Relaxed structures: Fm-3m Co(110) on P21/c HfO2(10-1)

4 cells of Co(110) on 1 of HfO2(10-1), with [1-10] along [010]; the film is strained by +4.4% and −4.3% in the plane and +0.0% along its normal. The learned potential PET-MAD placed the film on the substrate, for up to three pairs of terminations. DFT then relaxed up to 6 Å on each side of the interface, with the rest of the substrate held and the rest of the film rigid, and the same atoms of each slab alone.

The interface (Co40Hf20O40), relaxed in r2SCAN+rVV10:
100
Lattice="5.1704 0 0 0 6.7011 0 0 0 46.08" pbc="T T F"
O 4.761 5.865 6.993
Hf 4.998 0.942 7.93
O 3.947 2.889 7.901
O 1.231 2.549 8.114
Hf 0.091 4.399 8.309
O 0.968 6.367 8.952
O 3.497 0.722 9.16
Hf 2.743 2.687 9.599
O 3.851 4.677 9.804
O 1.332 4.205 10.141
Hf 2.378 6.146 10.353
O 1.713 1.393 10.881
O 4.292 2.514 11.074
Hf 4.954 4.398 11.718
O 3.93 6.389 11.87
O 1.254 5.922 12.139
Hf 0.209 1.22 12.245
O 0.848 3.136 12.91
O 3.433 4.235 13.072
Hf 2.799 6.173 13.707
O 3.837 1.446 13.847
O 1.334 0.967 14.11
Hf 2.371 2.941 14.25
O 1.737 4.879 14.884
O 4.323 5.977 15.047
Hf 4.956 1.214 15.681
O 3.919 3.188 15.822
O 1.252 2.709 16.084
Hf 0.214 4.683 16.224
O 0.848 6.621 16.859
O 3.433 1.018 17.021
Hf 2.799 2.956 17.656
O 3.837 4.93 17.796
O 1.334 4.452 18.058
Hf 2.371 6.426 18.199
O 1.737 1.662 18.833
O 4.323 2.761 18.996
Hf 4.956 4.698 19.63
O 3.919 6.673 19.77
O 1.252 6.194 20.033
Hf 0.214 1.467 20.173
O 0.848 3.404 20.808
O 3.433 4.503 20.97
Hf 2.787 6.431 21.621
O 3.842 1.704 21.757
O 1.334 1.235 22.003
Hf 2.367 3.212 22.142
O 1.687 5.122 22.756
O 4.236 6.26 23.045
Hf 4.965 1.477 23.596
O 3.924 3.445 23.719
O 1.282 2.965 24.014
Hf 0.196 4.959 24.181
O 0.958 0.175 24.664
O 3.644 1.331 25.12
Hf 2.772 3.271 25.531
O 3.816 5.102 25.762
O 1.3 4.716 25.936
Hf 2.39 6.639 26.064
O 1.784 1.862 26.624
Co 3.494 4.845 27.944
Co 0.815 4.969 27.858
Co 3.3 1.835 28.012
Co 0.591 1.732 28.062
Co 2.112 6.61 29.068
Co 4.618 6.665 29.077
Co 2.056 3.424 29.257
Co 4.691 3.369 29.28
Co 0.806 1.621 30.418
Co 3.36 1.653 30.403
Co 0.751 5.08 30.435
Co 3.363 5.049 30.479
Co 2.08 0.008 31.682
Co 4.649 0.022 31.682
Co 2.061 3.346 31.679
Co 4.672 3.332 31.689
Co 0.78 1.671 32.935
Co 3.36 1.681 32.929
Co 0.775 5.035 32.919
Co 3.364 5.026 32.929
Co 2.07 0.002 34.195
Co 4.655 0.002 34.195
Co 2.07 3.353 34.195
Co 4.655 3.353 34.195
Co 0.777 1.678 35.433
Co 3.362 1.678 35.433
Co 0.777 5.028 35.433
Co 3.362 5.028 35.433
Co 2.07 0.002 36.67
Co 4.655 0.002 36.67
Co 2.07 3.353 36.67
Co 4.655 3.353 36.67
Co 0.777 1.678 37.908
Co 3.362 1.678 37.908
Co 0.777 5.028 37.908
Co 3.362 5.028 37.908
Co 2.07 0.002 39.146
Co 4.655 0.002 39.146
Co 2.07 3.353 39.146
Co 4.655 3.353 39.146

The strained slab of Fm-3m Co(110) alone (Co40), relaxed in r2SCAN+rVV10:
40
Lattice="5.1704 0 0 0 6.7011 0 0 0 25.6" pbc="T T F"
Co 0.748 1.66 7.229
Co 0.748 5.011 7.229
Co 3.329 1.66 7.338
Co 3.329 5.011 7.338
Co 2.017 3.336 8.385
Co 4.644 3.336 8.383
Co 2.017 6.686 8.385
Co 4.644 6.686 8.383
Co 0.745 1.66 9.65
Co 0.745 5.011 9.65
Co 3.328 1.66 9.687
Co 3.328 5.011 9.687
Co 2.032 3.336 10.906
Co 4.622 3.336 10.905
Co 2.032 6.686 10.906
Co 4.622 6.686 10.905
Co 0.746 1.66 12.164
Co 3.329 1.66 12.16
Co 0.746 5.011 12.164
Co 3.329 5.011 12.16
Co 2.037 3.336 13.419
Co 4.622 3.336 13.419
Co 2.037 6.686 13.419
Co 4.622 6.686 13.419
Co 0.744 1.66 14.657
Co 3.329 1.66 14.657
Co 0.744 5.011 14.657
Co 3.329 5.011 14.657
Co 2.037 3.336 15.895
Co 4.622 3.336 15.895
Co 2.037 6.686 15.895
Co 4.622 6.686 15.895
Co 0.744 1.66 17.132
Co 3.329 1.66 17.132
Co 0.744 5.011 17.132
Co 3.329 5.011 17.132
Co 2.037 3.336 18.37
Co 4.622 3.336 18.37
Co 2.037 6.686 18.37
Co 4.622 6.686 18.37
